Relaxed structures: Fm-3m Ba2MgWO6(110) on P42/mnm SnO2(100)

1 cell of Ba2MgWO6(110) on 3 of SnO2(100), with [1-10] along [01-1]; the film is strained by +1.9% and −2.8% in the plane and +0.5% along its normal. The learned potential PET-MAD placed the film on the substrate, for up to three pairs of terminations. DFT then relaxed up to 6 Å on each side of the interface, with the rest of the substrate held and the rest of the film rigid, and the same atoms of each slab alone.

The interface (14 Ba, 7 Mg, 90 O, 24 Sn and 7 W atoms), relaxed in r2SCAN+rVV10:
142
Lattice="3.2048 4.7519 0 -6.4097 4.7519 0 0 0 53.76" pbc="T T F"
O -0.001 1.725 7.208
O -3.206 6.477 7.208
O -0.001 6.477 7.208
Sn -1.603 2.321 8.242
Sn -4.808 7.073 8.242
Sn -1.603 7.073 8.242
O -3.205 3.425 9.101
O 0 3.425 9.101
O -3.205 8.177 9.101
O -4.809 5.725 9.759
O -1.604 5.725 9.759
O 1.601 5.725 9.759
Sn -0.001 0.005 10.644
Sn -3.206 4.757 10.644
Sn -0.001 4.757 10.644
O -4.809 3.822 11.552
O -1.604 3.822 11.552
O 1.601 3.822 11.552
O 0 1.451 12.103
O -3.205 6.203 12.103
O 0 6.203 12.103
Sn -1.602 2.376 13.016
Sn 1.602 2.376 13.016
Sn -1.602 7.128 13.016
O -3.205 3.299 13.939
O 0 3.3 13.939
O -3.205 8.052 13.939
O -4.807 5.676 14.468
O -1.602 5.676 14.468
O 1.602 5.676 14.468
Sn 0 0 15.392
Sn -3.205 4.752 15.392
Sn 0 4.752 15.392
O -4.807 3.828 16.315
O -1.602 3.828 16.315
O 1.602 3.828 16.315
O 0 1.452 16.844
O -3.205 6.204 16.844
O 0 6.204 16.844
Sn -1.602 2.376 17.768
Sn 1.602 2.376 17.768
Sn -1.602 7.128 17.768
O -3.205 3.299 18.691
O 0 3.3 18.691
O -3.205 8.052 18.691
O -4.807 5.676 19.22
O -1.602 5.676 19.22
O 1.602 5.676 19.22
Sn 0 0 20.144
Sn -3.205 4.752 20.144
Sn 0 4.752 20.144
O -1.601 3.799 21.018
O -4.805 3.846 21.075
O 1.599 3.812 21.053
O -0.02 1.429 21.597
O -3.165 6.202 21.607
O -0.022 6.177 21.641
Sn -1.622 2.384 22.498
Sn -4.807 7.072 22.478
Sn -1.574 7.199 22.567
O -0.005 3.323 23.348
O -3.135 3.414 23.412
O -3.253 8.055 23.393
O -4.86 5.725 24.017
O -1.615 5.753 24.03
O 1.617 5.821 24.076
Sn -0.011 4.709 24.752
Sn -3.178 9.366 24.921
Sn -3.237 4.878 25.031
O -4.66 3.579 25.565
O 1.484 3.982 25.807
O -1.502 4.353 26.171
O -3.719 6.409 26.51
O 0.361 0.556 26.802
Ba -1.646 7.291 27.918
W -4.84 6.093 28.004
O 0.141 2.663 28.186
Mg -1.619 3.779 28.155
Ba 1.539 4.908 28.208
O -3.454 4.718 28.289
O -3.934 7.287 29.238
O -5.667 5.064 29.429
O -2.433 2.425 29.504
O -0.86 5.061 29.529
Ba -0.013 2.562 30.903
Ba -3.277 4.942 30.899
W -0.057 6.146 30.925
O -1.576 7.29 30.928
Mg -3.224 8.518 30.898
O 1.48 4.966 30.951
O -2.453 2.516 32.254
O -0.832 5.024 32.273
O -5.627 5.014 32.411
O -4.069 7.258 32.411
O 0.008 2.499 33.781
Mg -1.643 3.759 33.78
Ba 1.553 4.94 33.78
O -3.293 5.02 33.778
W -4.848 6.136 33.78
Ba -1.636 7.333 33.781
O -5.628 5.014 35.149
O -4.068 7.254 35.151
O -2.466 2.506 35.282
O -0.82 5.014 35.281
O 1.514 5.02 36.649
Ba -0.034 2.581 36.652
Ba -3.254 4.94 36.651
W -0.041 6.136 36.65
O -1.594 7.251 36.651
Mg -3.246 8.511 36.651
O -2.466 2.502 38.022
O -0.82 5.014 38.02
O -5.627 5.014 38.152
O -4.069 7.258 38.153
O 0.008 2.499 39.522
Mg -1.643 3.759 39.522
Ba 1.553 4.94 39.521
O -3.293 5.02 39.52
W -4.848 6.136 39.521
Ba -1.636 7.333 39.523
O -5.628 5.014 40.891
O -4.068 7.254 40.892
O -2.466 2.506 41.024
O -0.82 5.014 41.023
Ba 0.025 2.519 42.423
Ba -3.311 5.003 42.423
O 1.504 5.009 42.38
W -0.041 6.137 42.361
O -1.586 7.261 42.381
Mg -3.246 8.511 42.411
O -2.498 2.466 43.793
O -0.79 5.046 43.788
O -5.624 5.003 43.881
O -4.073 7.269 43.883
Mg -1.644 3.757 44.945
Ba 1.671 4.813 45.243
Ba -1.755 7.46 45.248
O -0.053 2.555 45.292
O -3.235 4.958 45.289
W -4.849 6.135 45.44
O -5.676 4.988 46.54
O -4.024 7.278 46.544

The strained slab of Fm-3m Ba2MgWO6(110) alone (14 Ba, 7 Mg, 42 O and 7 W atoms), relaxed in r2SCAN+rVV10:
70
Lattice="3.2048 4.7519 0 -6.4097 4.7519 0 0 0 33.6" pbc="T T F"
O -5.676 4.987 6.895
O -4.025 7.268 6.894
W -4.851 6.128 7.995
O -0.053 2.553 8.154
Ba 1.662 4.812 8.204
O -3.239 4.952 8.154
Ba -1.749 7.444 8.203
Mg -1.646 3.752 8.504
O -2.5 2.461 9.646
O -5.628 4.993 9.563
O -0.791 5.042 9.647
O -4.073 7.264 9.563
Ba 0.029 2.51 11.017
Ba -3.32 4.995 11.017
Mg -3.248 8.505 11.033
O 1.504 5.004 11.062
W -0.043 6.128 11.081
O -1.59 7.253 11.062
O -2.464 2.503 12.403
O -0.826 5.001 12.403
O -5.63 5.007 12.562
O -4.071 7.251 12.563
O 0.006 2.492 13.932
Mg -1.646 3.752 13.932
Ba 1.551 4.933 13.931
O -3.295 5.013 13.93
W -4.85 6.129 13.931
Ba -1.638 7.326 13.933
O -5.63 5.007 15.301
O -4.07 7.247 15.303
O -2.469 2.499 15.434
O -0.822 5.007 15.433
Ba -0.036 2.574 16.804
Ba -3.256 4.933 16.802
O 1.512 5.013 16.8
W -0.043 6.129 16.802
O -1.596 7.244 16.803
Mg -3.248 8.504 16.803
O -2.468 2.495 18.173
O -0.823 5.007 18.172
O -5.63 5.007 18.304
O -4.071 7.251 18.304
O 0.006 2.492 19.674
Mg -1.646 3.752 19.673
Ba 1.551 4.933 19.673
O -3.295 5.013 19.671
W -4.85 6.129 19.673
Ba -1.638 7.326 19.674
O -5.63 5.007 21.042
O -4.07 7.247 21.044
O -2.469 2.499 21.175
O -0.822 5.007 21.174
O 1.502 5.002 22.531
W -0.043 6.13 22.513
O -1.588 7.254 22.532
Ba 0.023 2.512 22.575
Ba -3.313 4.996 22.575
Mg -3.248 8.504 22.563
O -2.501 2.459 23.945
O -0.792 5.039 23.939
O -5.626 4.996 24.032
O -4.075 7.262 24.035
Mg -1.646 3.75 25.097
O -0.055 2.548 25.444
Ba 1.669 4.806 25.395
O -3.237 4.951 25.441
Ba -1.757 7.453 25.4
W -4.851 6.128 25.592
O -5.678 4.981 26.691
O -4.026 7.271 26.695
